Relaxed crystal structures

Li4Fe3AlO8 (R-3m), relaxed in r2SCAN+U:
{"group": "R-3m", "cell": {"a": 5.873, "c": 14.222}, "sites": [["Al", "3a", 0, 0, 0], ["Fe", "9d", 0.5, 0, 0.5], ["Li", "3b", 0, 0, 0.5], ["Li", "9e", 0.5, 0, 0], ["O", "6c", 0, 0, 0.245], ["O", "18h", 0.1529, 0.8471, 0.0816]]}

Fe3AlO4(OH)4 (Pm), relaxed in r2SCAN+U:
{"group": "Pm", "cell": {"a": 9.861, "b": 2.978, "c": 4.566, "beta": 90.27}, "sites": [["Al", "1a", 0.854, 0, 0.049], ["Fe", "1b", 0.6493, 0.5, 0.5488], ["Fe", "1b", 0.1387, 0.5, 0.9421], ["Fe", "1a", 0.3515, 0, 0.4456], ["O", "1a", 0.1904, 0, 0.6897], ["O", "1b", 0.2955, 0.5, 0.1938], ["O", "1b", 0.8047, 0.5, 0.2803], ["O", "1a", 0.7021, 0, 0.8058], ["O", "1a", 0.041, 0, 0.1918], ["O", "1b", 0.4438, 0.5, 0.6966], ["O", "1b", 0.9342, 0.5, 0.8067], ["O", "1a", 0.5532, 0, 0.2989], ["H", "1a", 0.0748, 0, 0.395], ["H", "1b", 0.4112, 0.5, 0.8998], ["H", "1b", 0.9053, 0.5, 0.5992], ["H", "1a", 0.5883, 0, 0.0963]]}

Li4Fe3CrO8 (R-3m), relaxed in r2SCAN+U:
{"group": "R-3m", "cell": {"a": 5.896, "c": 14.361}, "sites": [["Cr", "3a", 0, 0, 0], ["Fe", "9d", 0.5, 0, 0.5], ["Li", "3b", 0, 0, 0.5], ["Li", "9e", 0.5, 0, 0], ["O", "6c", 0, 0, 0.2442], ["O", "18h", 0.1567, 0.8433, 0.0841]]}

Li4NiFe3O8 (C2/m), relaxed in r2SCAN+U:
{"group": "C2/m", "cell": {"a": 10.268, "b": 5.852, "c": 5.802, "beta": 124.82}, "sites": [["Ni", "2a", 0, 0, 0], ["Fe", "4f", 0.25, 0.25, 0.5], ["Fe", "2c", 0, 0, 0.5], ["Li", "2d", 0, 0.5, 0.5], ["Li", "4e", 0.25, 0.25, 0], ["Li", "2b", 0, 0.5, 0], ["O", "4i", 0.2407, 0, 0.7325], ["O", "4i", 0.2561, 0, 0.2695], ["O", "8j", 0.0069, 0.2287, 0.2442]]}

Li4Fe3RuO8 (R-3m), relaxed in r2SCAN+U:
{"group": "R-3m", "cell": {"a": 5.932, "c": 14.379}, "sites": [["Li", "3a", 0, 0, 0], ["Li", "9d", 0.5, 0, 0.5], ["Fe", "9e", 0.5, 0, 0], ["Ru", "3b", 0, 0, 0.5], ["O", "6c", 0, 0, 0.257], ["O", "18h", 0.1606, 0.8394, 0.5847]]}

Li4Fe3VO8 (P1), relaxed in r2SCAN+U:
{"group": "P1", "cell": {"a": 5.536, "b": 6.385, "c": 5.078, "alpha": 90.35, "beta": 89.82, "gamma": 91.36}, "sites": [["V", "1a", 0.082, 0.126, 0], ["Fe", "1a", 0.9034, 0.8539, 0.4772], ["Fe", "1a", 0.5745, 0.4003, 1.023], ["Fe", "1a", 0.4189, 0.6322, 0.5024], ["Li", "1a", 0.4248, 0.1326, 0.4946], ["Li", "1a", 0.5696, 0.8845, 1.0026], ["Li", "1a", 0.92, 0.3773, 0.4944], ["Li", "1a", 0.0949, 0.6246, 1.002], ["O", "1a", 0.3768, 0.1326, 0.8883], ["O", "1a", 0.5744, 0.8814, 0.3861], ["O", "1a", 0.9299, 0.3422, 0.8929], ["O", "1a", 0.0984, 0.6241, 0.3865], ["O", "1a", 0.0829, 0.127, 0.3397], ["O", "1a", 0.9325, 0.9016, 0.8904], ["O", "1a", 0.5867, 0.3897, 0.3973], ["O", "1a", 0.4209, 0.6327, 0.8713]]}
